Relaxed surfaces of Sc3Os3Ge2Be (P-62m)

Miller indices refer to the conventional cell with roughly a = 6.9 Å, c = 3.3 Å. A slab's termination, or an adsorbate's site, needn't be the most stable one. Unless it was free, the lattice is the bulk crystal's, which may come from another functional.

A (10-10) slab (3 Be, 6 Ge, 9 Os and 9 Sc atoms), relaxed in r2SCAN:
27
Lattice="3.3634 0 0 0 6.8591 0 0 0 31.2969" pbc="T T F"
Ge 0 6.701 7.525
Sc 1.682 2.222 7.569
Os 0 4.364 8.338
Os 0 1.724 9.679
Be 1.682 3.437 9.748
Sc 1.682 6.068 9.725
Os 0 4.246 11.182
Ge 0 6.84 11.706
Sc 1.682 2.102 11.971
Sc 1.682 5.553 13.4
Ge 0 3.432 13.668
Os 0 0.852 14.184
Be 1.682 0.013 15.648
Sc 1.682 2.616 15.648
Os 0 5.18 15.648
Os 0 0.852 17.113
Ge 0 3.432 17.629
Sc 1.682 5.553 17.897
Sc 1.682 2.102 19.326
Ge 0 6.84 19.591
Os 0 4.246 20.115
Be 1.682 3.437 21.549
Os 0 1.724 21.618
Sc 1.682 6.068 21.572
Os 0 4.364 22.959
Sc 1.682 2.222 23.728
Ge 0 6.701 23.772

A (0001) slab (4 Be, 8 Ge, 12 Os and 12 Sc atoms), relaxed in r2SCAN with the first 18 atoms held:
36
Lattice="6.8591 0 0 -3.4296 5.9402 0 0 0 26.672" pbc="T T F"
Be 0 0 10.813
Sc 4.252 0 10.813
Sc 1.304 2.258 10.813
Sc -2.126 3.682 10.813
Os 1.688 0 12.495
Os -0.844 1.461 12.495
Ge 3.43 1.98 12.495
Ge 0 3.96 12.495
Os 2.586 4.479 12.495
Be 0 0 14.177
Sc 4.252 0 14.177
Sc 1.304 2.258 14.177
Sc -2.126 3.682 14.177
Os 1.688 0 15.859
Os -0.844 1.461 15.859
Ge 3.43 1.98 15.859
Ge 0 3.96 15.859
Os 2.586 4.479 15.859
Sc 4.306 0 7.513
Sc 1.276 2.211 7.513
Sc -2.153 3.73 7.513
Be 0 0 7.629
Ge 3.43 1.98 9.035
Ge 0 3.96 9.035
Os 1.698 0 9.109
Os -0.849 1.47 9.109
Os 2.581 4.47 9.109
Be 0 0 17.442
Sc 4.195 0 17.595
Sc 1.332 2.307 17.595
Sc -2.097 3.633 17.595
Os 1.692 0 19.044
Os -0.846 1.465 19.044
Os 2.584 4.475 19.044
Ge 3.43 1.98 19.47
Ge 0 3.96 19.47

A (11-21) slab (5 Be, 10 Ge, 15 Os and 15 Sc atoms), relaxed in r2SCAN with the first 13 atoms held:
45
Lattice="7.6394 0 0 -1.5985 7.4703 0 0 0 25.7252" pbc="T T F"
Ge 6.041 1.172 11.071
Ge -0.118 6.153 11.071
Os 2.204 2.726 12.253
Be 3.702 4.578 12.272
Sc 0.313 0.387 12.847
Os 5.958 5.043 12.882
Os 3.685 6.881 12.882
Sc 4.873 2.434 13.185
Sc 1.361 5.274 13.185
Ge 2.962 0.513 13.472
Ge -0.118 3.004 13.472
Os 3.685 4.557 14.654
Be 5.183 6.409 14.673
Be 0.817 1.011 7.512
Os 5.405 6.684 7.734
Sc 3.245 4.013 8.06
Os 2.973 1.304 8.262
Os 0.654 3.18 8.262
Ge 6.028 4.327 8.285
Ge 2.97 6.8 8.285
Sc 5.999 1.634 8.436
Sc 0.343 6.208 8.436
Os 0.697 0.862 9.906
Be 2.193 2.712 9.963
Sc 4.864 6.015 10.342
Os 4.468 3.197 10.423
Os 2.191 5.038 10.423
Sc 3.43 0.542 10.771
Sc -0.188 3.468 10.771
Sc 1.83 2.264 15.151
Os 6.739 1.25 15.281
Os -0.188 6.851 15.281
Sc 6.371 4.275 15.549
Sc 2.847 7.125 15.549
Ge 4.459 2.367 15.932
Ge 1.381 4.856 15.932
Be 0.572 0.708 16.952
Os 5.16 6.38 17.076
Os 2.74 1.341 17.534
Os 0.738 2.96 17.534
Sc 3.389 4.191 17.698
Sc 6.052 1.532 18.016
Sc 0.232 6.238 18.016
Ge 6.117 4.234 18.269
Ge 2.86 6.868 18.269

A (10-11) slab (8 Be, 16 Ge, 24 Os and 24 Sc atoms), relaxed in r2SCAN:
72
Lattice="6.8591 0 0 0 13.6526 0 0 0 26.6073" pbc="T T F"
Sc 4.388 0.856 7.562
Be 0.218 1.041 7.614
Ge 3.454 3.366 7.883
Ge 0.121 9.47 7.876
Os 5.894 2.801 8.285
Sc 4.598 5.79 8.53
Os 2.515 9.554 8.486
Sc 1.288 12.341 8.646
Os 4.945 8.547 8.912
Os 1.798 1.657 8.954
Sc 1.217 4.38 9.117
Sc 4.755 11.188 9.284
Os 6.08 0.3 9.604
Ge 0.065 6.797 9.609
Os 2.613 7.294 9.727
Ge 3.441 13.506 9.823
Sc 4.267 2.445 10.402
Be 0.033 2.458 10.396
Sc 0.786 9.313 10.508
Be 3.434 9.35 10.575
Ge 3.363 5.042 10.776
Ge 6.833 11.865 10.949
Os 5.987 4.594 11.013
Os 2.565 11.425 11.134
Sc 1.348 0.495 11.5
Sc 4.806 7.304 11.472
Os 1.69 3.335 11.797
Os 5.116 10.172 11.925
Sc 1.23 6.14 12.105
Sc 4.714 12.951 12.204
Os 6.018 2.046 12.556
Os 2.564 8.877 12.637
Ge 3.425 1.61 12.852
Ge 6.824 8.427 12.904
Be 6.835 4.14 13.249
Sc 4.22 4.154 13.228
Sc 0.791 10.959 13.379
Be 3.405 10.973 13.358
Ge 3.394 6.685 13.704
Ge 6.854 13.502 13.756
Os 5.993 6.235 13.97
Os 2.589 13.067 14.052
Sc 1.284 2.162 14.404
Sc 4.66 8.972 14.503
Os 1.686 4.94 14.683
Os 5.12 11.778 14.811
Sc 4.777 0.965 15.107
Sc 1.377 7.809 15.136
Os 5.995 3.688 15.473
Os 2.557 10.519 15.595
Ge 3.404 3.248 15.658
Ge 6.793 10.07 15.831
Be 0.004 5.762 16.032
Sc 4.215 5.799 16.099
Sc 0.837 12.668 16.206
Be 3.463 12.655 16.211
Ge 0.012 1.606 16.784
Os 6.043 7.819 16.88
Os 2.651 1.16 17.003
Ge 3.494 8.315 16.999
Sc 1.325 3.924 17.323
Sc 4.646 10.732 17.49
Os 1.515 6.565 17.695
Os 5.228 13.455 17.653
Sc 4.718 2.771 17.962
Os 5.944 5.558 18.122
Sc 1.169 9.322 18.077
Os 2.465 12.312 18.323
Ge 3.551 5.642 18.731
Ge 0.024 11.747 18.724
Be 3.648 0.419 18.993
Sc 0.959 0.603 19.046
